Relaxed structures: amorphous SiO2/HfO2 with an oxide layer of 50% Gd and 50% Po

Each slab has the added oxide between SiO2 below and HfO2 above. Learned potentials melted, quenched and relaxed it. DFT then relaxed only its middle, for up to 12 steps.

A slab (Gd4Hf24O110Po4Si24), relaxed in r2SCAN:
166
Lattice="10.5 0 0 0 10.5 0 0 0 29" pbc="T T F"
O 4.976 3.59 5.1
O 7.311 4.863 5.152
O 5.118 6.359 5.16
O 6.064 8.851 5.212
O 5.819 0.955 5.301
O 8.28 0.032 5.433
O 8.697 2.614 5.406
O 0.345 1.408 5.479
O 3.318 1.573 5.578
Si 5.746 4.946 5.616
O 3.46 8.271 5.815
Si 6.719 10.214 5.837
Si 4.845 2.131 5.852
O 9.864 5.05 5.91
Si 5.002 7.804 5.89
Si 9.296 1.217 5.982
Si 8.514 4.124 5.964
Si 1.825 1.175 6.156
O 1.703 10.051 6.162
O 1.164 7.209 6.367
Si 2.095 8.552 6.642
Si 0.31 5.913 6.941
O 5.679 4.941 7.249
O 1.847 2.175 7.444
O 5.481 2.404 7.362
O 7.958 3.794 7.46
O 5.318 7.782 7.49
O 6.62 9.999 7.474
O 9.252 0.925 7.612
O 1.253 4.799 7.674
Si 6.4 3.652 7.933
O 9.771 6.56 7.967
O 2.117 8.838 8.241
Si 1.799 3.466 8.423
Si 5.643 9.071 8.423
O 8.858 8.914 8.641
O 4.357 10.012 8.741
Si 8.919 0.085 8.995
Si 9.352 7.513 9.199
Si 3.17 9.072 9.417
O 3.021 3.284 9.536
O 6.24 3.614 9.526
O 0.686 3.467 9.719
O 10.397 0.285 9.813
O 7.796 0.596 9.929
O 8.185 6.558 9.851
O 6.271 8.664 9.855
O 3.926 7.767 10.096
O 0.055 7.792 10.334
O 2.231 9.545 10.634
Si 1.89 3.119 10.767
Si 5.29 8.036 10.982
Si 6.307 3.429 11.089
Si 0.126 0.789 11.314
Si 7.577 6.167 11.28
Si 1.02 8.699 11.314
O 1.48 1.72 11.472
O 6.071 6.716 11.512
O 7.392 4.565 11.639
O 6.707 2.038 11.774
O 4.931 3.796 11.881
O 2.316 4.159 11.969
O 9.441 1.57 12.079
O 0.344 9.91 12.217
O 8.683 6.743 12.313
O 4.919 8.967 12.252
O 1.536 7.679 12.463
Si 7.938 1.504 12.681
Po 0.013 6.09 12.848
Si 3.669 3.981 12.898
O 7.562 0.151 13.523
O 4.17 5.313 13.729
O 8.03 2.652 13.838
O 3.502 2.787 13.926
Gd 6.534 4.23 14.176
O 10.211 7.576 14.197
Po 5.039 9.014 14.32
O 7.179 6.237 14.394
O 9.829 5.023 14.476
O 3.462 7.712 14.463
O 3.55 10.322 14.634
Gd 1.545 8.981 14.685
O 7.894 8.722 15.201
Si 7.829 10.343 15.151
Gd 9.543 2.827 15.469
Po 8.675 6.821 15.51
O 9.1 0.636 15.714
Po 3.862 6.008 15.711
Gd 2.98 1.786 15.769
O 6.413 0.262 15.924
O 5.145 4.264 15.972
O 1.319 0.313 16.123
O 7.804 3.999 16.093
O 5.357 7.288 16.136
O 1.188 3.284 16.308
O 1.485 7.607 16.38
O 4.287 1.701 17.62
Hf 6.521 4.194 17.553
O 7.547 6.072 17.678
O 9.704 2.244 17.845
Hf 0.389 0.398 17.873
Hf 6 0.38 17.944
O 9.846 9.098 17.86
O 7.197 9.154 17.91
O 6.876 2.231 18.005
O 10.373 5.673 18.045
O 4.679 9.165 17.951
O 5.021 5.668 18.086
Hf 0.708 3.715 18.2
Hf 6.083 7.514 18.214
Hf 0.777 7.626 18.178
O 1.718 9.547 18.705
O 1.656 1.826 18.754
O 2.523 4.195 18.818
O 2.452 7.143 19.168
Hf 3.515 2.241 19.38
O 7.578 4.125 19.397
Hf 8.76 5.776 19.423
Hf 8.408 2.197 19.457
Hf 3.717 5.597 19.537
Hf 3.458 9.056 19.47
Hf 8.539 9.214 19.466
O 7.325 0.425 19.607
O 7.495 7.42 19.747
O 9.857 0.437 19.838
O 4.444 0.429 19.892
O 10.027 3.865 19.944
O 4.812 7.458 19.949
O 10.028 7.48 19.942
O 4.72 3.804 19.978
O 3.53 2.166 21.578
O 8.781 2.162 21.577
O 3.533 5.659 21.573
O 8.78 5.664 21.573
O 3.53 9.176 21.57
O 8.779 9.175 21.569
O 0.806 2.164 21.776
O 6.056 2.161 21.767
O 0.803 5.662 21.77
O 6.054 5.657 21.774
O 0.803 9.166 21.767
O 6.053 9.161 21.77
Hf 4.937 0.412 22.059
Hf 10.187 0.414 22.061
Hf 4.938 3.908 22.064
Hf 10.19 3.911 22.065
Hf 4.943 7.41 22.06
Hf 10.191 7.414 22.057
Hf 2.274 2.163 23.164
Hf 7.521 2.159 23.159
Hf 2.276 5.662 23.155
Hf 7.526 5.658 23.158
Hf 2.275 9.166 23.154
Hf 7.526 9.163 23.155
O 3.564 0.414 23.532
O 8.813 0.411 23.534
O 3.566 3.913 23.536
O 8.813 3.913 23.533
O 3.567 7.415 23.526
O 8.818 7.415 23.526
O 1.122 0.411 23.588
O 6.37 0.412 23.585
O 1.125 3.915 23.59
O 6.373 3.907 23.589
O 1.128 7.414 23.579
O 6.379 7.409 23.585

A slab (Gd4Hf24O110Po4Si24), relaxed in r2SCAN:
166
Lattice="10.5 0 0 0 10.5 0 0 0 31" pbc="T T F"
O 4.485 0.013 5.48
O 4.401 7.62 5.542
O 4.502 2.638 6.026
O 2.312 8.982 6.12
Si 3.951 9.093 6.078
O 3.802 5.15 6.222
Si 5.057 1.201 6.477
O 6.688 1.162 6.641
Si 4.222 6.594 6.823
O 2.048 3.235 6.854
Si 3.596 3.694 6.87
O 0.42 6.954 7.256
Si 1.615 8.083 7.329
O 8.996 0.065 7.529
O 10.227 4.294 7.479
O 4.698 9.013 7.542
O 5.656 6.439 7.565
O 2.917 7.122 7.738
O 8.428 6.353 7.755
Si 7.608 0.792 7.958
O 4.47 0.941 7.994
Si 0.862 3.185 7.954
Si 9.959 5.845 7.995
O 0.477 1.61 8.137
O 0.916 9.347 8.13
Si 10.395 0.1 8.391
O 4.059 3.789 8.418
Si 6.963 6.134 8.457
O 6.933 4.547 8.748
Si 5.059 10.08 8.69
O 8.03 2.126 8.829
O 6.671 10.283 8.857
O 1.39 3.783 9.381
O 10.296 5.834 9.584
Si 7.287 3.274 9.656
O 6.892 7.239 9.657
Si 4.472 3.41 9.934
O 9.916 10.417 9.944
O 5.856 2.562 9.989
O 4.253 9.64 10.008
Si 0.884 4.966 10.439
O 4.777 4.811 10.678
O 3.534 2.512 10.912
O 1.983 6.098 10.94
O 8.178 3.379 10.972
O 1.77 10.227 10.985
Si 6.983 7.432 11.255
Si 3.257 9.643 11.292
Si 0.193 10.206 11.374
O 8.232 6.52 11.723
O 0.335 4.412 11.831
O 5.619 6.909 11.9
O 7.036 8.933 11.922
Po 8.101 1.399 11.958
O 3.139 8.182 11.958
Si 5.115 5.411 12.145
O 10.161 1.136 12.155
O 10.244 8.932 12.207
O 3.911 0.212 12.304
Si 2.613 6.697 12.315
Si 3.679 1.825 12.383
O 3.698 5.642 12.902
O 6.161 4.599 13.009
Po 9.636 6.9 13.13
O 2.327 2.142 13.209
O 4.938 2.207 13.392
O 8.232 2.709 13.43
Gd 0.056 3.19 13.537
O 1.635 6.813 13.646
Si 7.175 9.206 13.553
O 7.898 0.137 13.656
O 8.149 8.01 14.164
Hf 6.371 3.266 14.43
O 9.524 5.107 14.369
O 5.846 9.274 14.503
Gd 3.068 1.815 15.266
O 1.209 3.092 15.493
O 10.274 7.292 15.571
Po 1.696 6.318 15.72
O 7.513 2.345 15.787
O 4.688 3.285 15.789
O 6.442 4.987 15.801
O 1.382 0.571 16.136
Si 5.466 9.61 16.073
O 4.04 10.407 16.245
O 2.35 8.07 16.299
Po 9.463 9.103 16.262
Gd 8.596 5.492 16.433
O 3.744 5.727 16.387
Si 5.007 4.698 16.557
O 6.795 10.454 16.699
O 5.416 8.287 16.978
Si 7.583 1.39 17.064
O 8.126 7.909 17.053
Hf 0.471 2.232 17.157
O 9.169 0.933 17.437
O 9.727 3.764 17.357
Hf 2.262 9.736 17.442
O 0.18 9.043 17.858
O 5.17 4.657 18.173
O 6.934 2.135 18.3
O 1.662 3.341 18.324
O 9.354 6 18.369
Hf 6.684 8.411 18.561
O 1.349 0.776 18.66
O 1.359 6.091 18.692
Gd 3.459 6.39 18.687
O 3.94 1.913 18.751
O 2.992 8.866 19.058
Hf 0.14 4.561 19.164
O 8.38 9.413 19.307
Hf 5.513 2.914 19.408
O 5.787 9.963 19.47
Hf 10.06 0.197 19.582
O 5.151 7.478 19.567
O 7.532 6.965 19.787
Hf 9.52 7.472 19.757
Hf 2.372 2.18 19.921
O 10.138 2.473 20.023
O 0.299 9.1 20.531
O 3.946 5.532 20.738
Hf 4.226 9.106 20.653
O 6.333 1.786 20.822
O 6.354 4.215 20.787
O 10.112 5.794 20.779
O 1.524 3.864 20.909
Hf 5.955 6.083 20.871
Hf 7.083 10.472 20.954
O 3.978 2.876 21.231
O 9.008 0.36 21.263
O 1.389 1.12 21.421
O 3.818 0.257 21.581
O 9.115 7.854 21.84
O 6.36 8.756 21.758
O 3.524 7.968 22.078
Hf 0.21 2.629 22.181
Hf 2.994 4.482 22.268
Hf 5.611 2.587 22.594
Hf 10.234 9.627 22.625
Hf 10.349 6.201 22.748
O 6.414 0.594 22.796
O 6.354 6.325 22.761
O 1.869 5.964 22.941
Hf 2.773 0.873 23.176
O 9.963 4.298 23.223
O 9.921 1.13 23.319
O 2.021 2.801 23.349
Hf 7.635 7.916 23.258
O 7.442 3.005 23.514
O 4.654 4.425 23.45
O 1.487 9.928 23.48
O 0.401 7.839 23.728
Hf 2.492 7.997 23.731
O 8.577 9.596 23.875
O 4.489 1.616 24
O 8.698 6.338 23.964
Hf 8.211 1.254 24.434
O 3.609 9.73 24.432
Hf 5.529 10.181 24.413
Hf 5.296 6.138 24.473
Hf 8.335 4.381 24.649
O 6.094 8.209 24.584
O 3.542 6.87 24.976
O 6.681 5.14 25.448
O 6.769 0.562 25.604
O 8.933 2.725 25.553

A slab (Gd4Hf24O110Po4Si24), relaxed in r2SCAN:
166
Lattice="10.5 0 0 0 10.5 0 0 0 30" pbc="T T F"
O 0.985 2.749 5.441
O 1.237 5.369 5.568
O 4.037 5.784 5.639
O 2.121 0.061 5.815
O 10.129 0.573 5.816
O 2.299 7.861 5.793
O 9.185 4.072 6.024
Si 0.334 4.105 6.138
O 6.572 4.59 6.127
Si 2.515 6.272 6.116
O 8.583 8.67 6.121
Si 1.067 1.28 6.15
O 7.373 2.01 6.203
O 6.233 7.219 6.187
Si 5.492 5.781 6.453
Si 7.741 3.559 6.655
Si 1.964 9.177 6.69
Si 9.562 9.841 6.729
O 6.373 9.893 6.66
Si 7.108 8.425 6.819
Si 7.122 0.737 7.218
O 0.416 9.106 7.24
O 8.574 0.166 7.745
O 1.441 1.63 7.719
O 0.587 4.054 7.739
O 2.531 6.176 7.734
O 5.068 5.57 8.013
O 2.905 9.26 8.016
O 7.752 3.458 8.31
O 3.155 3.699 8.284
O 7.347 8.009 8.379
O 6.284 1.317 8.475
Si 1.657 3.068 8.456
Si 3.575 5.255 8.568
Si 6.902 2.547 9.336
Si 2.925 9.137 9.614
Si 7.914 8.539 9.834
O 9.315 9.424 9.767
O 1.185 2.775 9.979
O 5.728 3.43 10.012
O 3.326 7.668 10.054
O 3.511 5.372 10.187
O 1.464 9.52 10.206
O 4.077 10.136 10.216
O 6.728 9.476 10.4
O 7.87 2.007 10.505
Si 0.003 9.743 10.814
O 8.317 7.354 10.873
O 5.648 5.947 11.195
Si 4.163 6.739 11.163
Si 5.325 9.592 11.191
Si 0.546 2.34 11.399
Si 5.842 4.374 11.362
O 0.083 0.763 11.459
O 4.888 8.197 11.835
O 9.743 3.135 11.911
O 0.071 6.248 11.912
Po 3.768 1.946 12.005
Si 8.154 2.698 11.966
O 7.3 4.075 12.016
Si 9.409 7.299 12.103
O 10.092 8.859 12.127
O 5.414 0.382 12.202
O 4.714 3.68 12.338
O 1.743 2.744 12.445
O 3.379 6.356 12.615
O 7.791 1.643 13.118
Gd 1.354 5.09 13.179
O 8.715 7.179 13.577
O 7.253 9.271 13.66
O 3.936 1.611 13.903
Gd 9.291 0.017 13.967
Hf 6.147 0.531 14.238
O 6.153 6.796 14.352
Si 7.415 7.819 14.418
O 10.389 4.719 14.631
Po 4.042 6.62 14.59
O 3.644 4.649 14.728
O 1.789 6.827 14.745
O 0.239 9.215 15.001
O 4.98 9.634 15.056
O 10.338 1.401 15.184
O 7.722 0.399 15.556
O 5.701 1.941 15.671
Hf 3.73 2.776 15.769
Po 0.124 7.399 15.802
O 8.018 7.984 15.947
Hf 10.259 3.324 15.958
O 1.81 2.616 16.095
Gd 1.208 0.429 16.622
O 3.473 0.667 16.551
O 8.397 3.024 16.608
Si 4.564 9.96 16.592
Hf 7.184 1.63 17.059
O 3.872 8.615 17.222
O 4.282 3.721 17.365
O 0.875 8.556 17.354
O 5.895 10.184 17.502
O 0.31 4.246 17.581
Gd 7.642 8.665 18.062
O 10.49 1.319 18.387
O 7.968 0.443 18.648
O 9.57 6.824 18.675
O 5.948 2.176 18.808
Si 4.081 8.294 18.838
O 2.626 1.821 18.946
O 5.639 7.652 18.919
Hf 0.808 3.128 19.087
O 2.745 7.331 19.056
Hf 4.151 3.2 19.211
Hf 0.527 8.087 19.284
O 2.362 4.283 19.598
O 9.304 9.155 19.62
O 7.429 5.019 19.665
O 3.916 9.675 19.697
Hf 9.704 0.543 20.104
O 1.099 9.821 20.115
Po 6.274 0.683 20.163
O 10.053 3.977 20.26
O 4.629 4.807 20.3
Hf 9.167 5.687 20.283
Hf 2.601 0.557 20.482
Hf 2.794 5.94 20.547
Hf 6.105 6.209 20.461
O 0.859 6.808 20.846
O 7.955 1.56 20.925
O 0.864 1.728 20.916
O 4.401 1.76 20.896
O 4.32 7.185 21.049
O 7.811 7.164 21.003
O 2.607 0.582 22.582
O 6.116 0.586 22.58
O 9.617 0.585 22.575
O 2.605 5.834 22.584
O 6.114 5.839 22.58
O 9.612 5.838 22.586
O 2.61 3.106 22.782
O 6.113 3.11 22.772
O 9.611 3.113 22.773
O 2.62 8.359 22.779
O 6.119 8.362 22.77
O 9.622 8.36 22.778
Hf 0.859 1.992 23.065
Hf 4.362 1.995 23.067
Hf 7.864 1.994 23.061
Hf 0.869 7.243 23.072
Hf 4.369 7.246 23.065
Hf 7.869 7.245 23.066
Hf 2.611 4.578 24.167
Hf 6.114 4.58 24.161
Hf 9.611 4.578 24.167
Hf 2.62 9.828 24.167
Hf 6.122 9.828 24.162
Hf 9.622 9.831 24.163
O 0.863 0.617 24.537
O 4.365 0.619 24.535
O 7.873 0.619 24.531
O 0.863 5.867 24.544
O 4.361 5.87 24.533
O 7.86 5.871 24.539
O 0.857 3.426 24.594
O 4.365 3.43 24.592
O 7.861 3.429 24.59
O 0.873 8.675 24.599
O 4.375 8.678 24.594
O 7.868 8.678 24.592

A slab (Gd4Hf24O110Po4Si24), relaxed in r2SCAN:
166
Lattice="10.5 0 0 0 10.5 0 0 0 29" pbc="T T F"
O 5.09 1.649 5.109
O 2.459 2.173 5.124
O 3.092 10.142 5.091
O 7.808 2.2 5.373
O 2.63 7.328 5.398
Si 3.602 1.123 5.594
O 6.095 4.151 5.635
O 10.441 2.784 5.688
Si 6.279 2.517 5.825
O 2.141 4.635 5.782
O 0.182 6.115 5.844
O 9.418 0.23 5.852
Si 3.26 8.761 5.941
Si 1.507 3.139 6.021
Si 9.194 1.832 6.15
Si 1.749 6.162 6.174
O 4.846 8.746 6.165
O 8.343 5.433 6.281
O 9.32 8.074 6.408
Si 6.777 5.261 6.625
O 6.265 6.781 6.581
O 7.219 9.412 6.703
Si 9.443 6.507 6.78
Si 8.832 9.543 6.804
Si 6.088 8.315 7.071
O 3.617 1.126 7.225
O 6.202 2.205 7.424
O 2.619 8.9 7.419
O 1.699 2.822 7.616
O 8.988 1.961 7.775
O 1.749 6.509 7.782
O 6.53 4.688 8.125
Si 3.077 2.262 8.252
O 9.324 9.931 8.303
O 4.138 3.494 8.352
O 9.465 6.393 8.411
Si 5.746 3.326 8.502
Si 2.61 7.685 8.493
O 5.972 8.357 8.704
O 3.969 6.852 8.807
Si 9.191 0.925 8.979
O 2.598 1.504 9.613
O 10.414 1.578 9.83
Si 5.048 7.606 9.783
O 7.881 0.858 9.881
O 1.94 7.875 9.936
O 6.234 2.925 9.994
Si 9.554 6.551 10.005
O 9.517 8.132 10.405
Si 1.296 1.105 10.517
O 5.368 0.611 10.602
O 0.411 5.903 10.629
Si 6.686 1.534 10.707
O 5.811 6.577 10.737
O 8.315 5.807 10.754
O 4.379 8.704 10.767
O 0.985 10.042 10.755
Si 1.588 6.895 11.21
Si 10.387 9.064 11.435
Si 4.94 9.949 11.641
Si 7.001 6.005 11.661
O 2.788 6.116 11.879
O 1.656 1.732 11.978
O 0.777 7.926 12.25
O 7.226 1.585 12.251
O 6.345 4.694 12.33
O 9.348 9.886 12.332
O 3.711 0.041 12.545
O 6.239 9.515 12.488
O 4.012 2.717 12.767
Si 3.017 1.474 12.865
O 7.329 7.007 12.946
Gd 4.117 4.832 12.983
Hf 7.803 10.361 13.493
O 9.123 4.499 13.644
Po 7.528 3.321 13.853
Po 9.102 6.816 14.066
O 2.468 1.392 14.433
O 8.477 1.516 14.605
O 8.719 8.836 14.706
O 2.592 4.554 14.827
O 6.266 10.031 14.944
O 5.086 5.381 14.978
Gd 5.588 7.662 15.172
O 3.375 7.761 15.16
Po 1.552 2.944 15.349
O 0.558 7.339 15.395
O 7.867 6.542 15.659
O 7.628 3.79 15.861
Si 2.055 7.53 16.036
Po 5.416 0.268 16.615
Hf 3.956 4.957 16.622
O 3.044 2.878 16.712
Gd 9.871 8.862 16.701
Gd 8.912 2.305 16.963
Hf 7.153 5.291 17.149
O 5.519 8.841 17.128
O 2.414 6.322 17.156
O 1.677 8.666 17.188
O 10.267 0.449 17.263
O 5.263 6.433 17.27
O 7.269 0.733 17.377
O 5.607 3.924 17.54
O 0.491 3.422 17.661
O 8.501 4.293 18.169
O 7.495 7.143 18.3
O 2.167 0.798 18.514
O 10.243 7.521 18.508
Hf 2.26 2.874 18.653
O 3.43 4.518 18.705
O 5.174 0.299 18.804
Hf 1.719 7.494 18.938
Hf 5.486 7.583 18.983
Hf 0.08 0.5 19.249
O 8.939 1.771 19.22
O 3.639 8.421 19.303
Hf 7.291 0.514 19.409
O 8.986 9.697 19.381
Hf 5.126 3.795 19.534
Hf 9.98 4.305 19.541
Hf 3.5 0.121 19.786
Hf 8.696 7.598 19.788
O 3.72 2.231 19.912
O 1.089 5.648 19.872
O 5.854 5.711 19.889
O 6.444 2.273 20.039
O 0.819 2.396 20.026
O 6.626 9.019 20.011
O 1.281 9.328 19.989
O 8.859 5.716 20.272
O 4.982 0.472 21.617
O 10.232 0.477 21.605
O 4.977 3.966 21.619
O 10.227 3.972 21.605
O 4.979 7.463 21.618
O 10.23 7.474 21.607
O 2.261 0.471 21.801
O 7.51 0.469 21.81
O 2.257 3.975 21.803
O 7.504 3.967 21.818
O 2.259 7.474 21.803
O 7.507 7.469 21.813
Hf 1.144 2.223 22.084
Hf 6.393 2.217 22.105
Hf 1.143 5.724 22.087
Hf 6.393 5.718 22.105
Hf 1.144 9.223 22.087
Hf 6.396 9.219 22.101
Hf 3.728 0.47 23.197
Hf 8.985 0.47 23.196
Hf 3.726 3.971 23.199
Hf 8.985 3.968 23.197
Hf 3.726 7.47 23.199
Hf 8.983 7.47 23.197
O 2.581 2.222 23.613
O 5.023 2.217 23.577
O 7.838 2.217 23.63
O 10.28 2.223 23.562
O 2.58 5.724 23.618
O 5.024 5.715 23.578
O 7.839 5.721 23.627
O 10.279 5.721 23.563
O 2.58 9.222 23.621
O 5.022 9.219 23.568
O 7.837 9.221 23.627
O 10.278 9.225 23.561

A slab (Gd4Hf24O110Po4Si24), relaxed in r2SCAN:
166
Lattice="10.5 0 0 0 10.5 0 0 0 29" pbc="T T F"
O 4.387 8.602 5.051
O 2.157 7.042 5.191
O 7.006 9.18 5.217
O 1.742 9.541 5.27
O 4.971 0.527 5.462
O 9.665 8.575 5.479
Si 2.89 8.423 5.627
Si 5.517 9.542 5.768
O 5.868 2.868 5.906
O 2.182 4.626 5.931
O 10.315 5.756 5.871
O 10.125 0.453 5.999
O 7.888 6.806 5.975
O 8.047 4.34 6.076
Si 8.16 8.385 6.05
Si 0.329 9.527 6.089
O 3.144 2.26 6.214
Si 1.388 6 6.169
Si 4.702 1.822 6.373
O 0.4 2.81 6.39
Si 8.85 5.644 6.54
Si 1.938 3.24 6.694
Si 7.188 3.207 6.798
Si 9.874 1.693 6.971
O 8.286 2.009 6.953
O 3.113 8.473 7.244
O 5.635 9.435 7.381
O 8.072 8.752 7.644
O 0.643 9.047 7.627
O 1.496 6.551 7.7
O 4.987 1.571 7.965
O 8.966 5.626 8.163
Si 1.843 8.073 8.168
O 1.97 3.516 8.279
O 6.578 3.609 8.267
O 10.328 1.296 8.456
Si 6.776 9.222 8.508
Si 5.572 2.609 9.079
O 6.201 7.899 9.37
Si 2.741 3.116 9.62
O 4.286 3.473 9.573
O 7.089 10.326 9.631
Si 9.295 6.167 9.669
O 2.22 8.471 9.675
Si 0.478 1.5 9.912
O 2.124 1.622 9.911
O 9.213 7.721 9.987
O 0.267 5.541 10.055
O 4.415 10.159 10.28
O 6.034 1.83 10.379
O 10.376 2.871 10.556
Si 3.298 9.068 10.741
O 2.191 4.056 10.82
O 8.399 5.346 10.796
O 0.187 0.229 10.907
Si 5.877 0.238 10.906
Si 5.781 7.802 10.935
Si 0.557 4.285 10.998
O 4.168 7.759 11.2
Gd 8.753 9.286 11.475
O 6.428 9.136 11.622
O 6.328 6.525 11.742
O 2.417 9.645 11.971
O 8.049 0.796 12.241
Si 7.787 5.957 12.161
Si 1.002 10.346 12.347
O 5.463 0.702 12.492
O 0.475 4.521 12.585
O 8.652 7.177 12.851
O 10.462 9.297 12.995
Po 2.999 5.046 13.055
O 1.301 1.19 13.187
O 7.599 4.764 13.238
Si 6.876 0.98 13.316
O 4.93 4.5 13.383
O 6.563 2.467 13.941
Si 6.351 4.048 14.014
Gd 0.339 2.975 14.212
O 2.667 6.704 14.165
O 2.476 3.667 14.403
Po 10.153 7.34 14.537
O 7.062 10.459 14.547
Po 3.473 1.268 14.661
O 3.793 9.794 14.908
O 10.282 5.245 15.051
O 9.029 2.795 15.511
O 6.423 4.574 15.545
Hf 3.15 7.98 15.611
O 1.141 8.65 15.767
O 1.821 1.247 15.866
O 8.825 7.482 16.006
O 5.068 7.708 16.021
Gd 6.013 9.764 16.18
O 4.72 1.332 16.299
Po 8.724 4.603 16.294
Gd 5.12 5.721 17.03
O 2.876 6.503 17.012
Hf 1.175 10.281 17.083
O 2.848 9.05 17.633
O 3.932 3.687 17.734
O 10.02 0.711 17.776
O 6.925 0.872 17.873
O 9.849 3.609 17.867
O 7.176 6.05 17.895
O 7.162 8.798 17.934
O 10.35 6.158 17.982
Hf 5.262 2.195 18.094
O 6.945 3.41 18.062
O 10.477 8.722 18.129
Hf 1.528 7.228 18.281
Hf 8.644 7.375 18.265
Hf 8.575 1.99 18.369
O 1.623 0.242 19.116
O 4.828 0.467 19.111
O 5.048 5.556 19.345
Hf 10.445 4.626 19.533
O 1.821 5.679 19.488
Hf 6.746 9.889 19.505
Hf 3.366 4.326 19.564
Hf 6.961 4.8 19.59
Hf 3.37 9.654 19.564
Hf 10.207 10.03 19.646
O 8.708 5.838 19.823
O 8.515 0.599 19.863
O 5.075 3.041 20.017
O 8.656 3.24 20.035
O 1.585 3.272 20.02
O 1.784 8.31 20.032
O 8.648 8.549 19.997
O 5.129 8.622 20.016
O 3.383 4.375 21.657
O 6.885 4.371 21.656
O 10.383 4.374 21.655
O 3.39 9.62 21.652
O 6.885 9.623 21.654
O 10.391 9.625 21.651
O 3.386 1.847 21.842
O 6.882 1.846 21.847
O 10.384 1.849 21.849
O 6.888 7.093 21.844
O 10.38 7.098 21.85
O 3.384 7.095 21.852
Hf 1.635 2.964 22.135
Hf 5.133 2.966 22.137
Hf 8.632 2.964 22.137
Hf 1.633 8.211 22.135
Hf 5.137 8.212 22.136
Hf 8.634 8.214 22.135
Hf 3.387 0.376 23.233
Hf 6.883 0.378 23.238
Hf 10.386 0.376 23.235
Hf 3.381 5.625 23.242
Hf 6.884 5.628 23.239
Hf 10.379 5.626 23.241
O 1.632 4.33 23.611
O 5.131 4.334 23.612
O 8.632 4.334 23.611
O 1.639 9.58 23.606
O 5.138 9.583 23.608
O 8.638 9.587 23.603
O 1.638 1.522 23.659
O 5.132 1.527 23.665
O 8.632 1.526 23.664
O 1.628 6.772 23.665
O 5.137 6.775 23.663
O 8.63 6.778 23.67
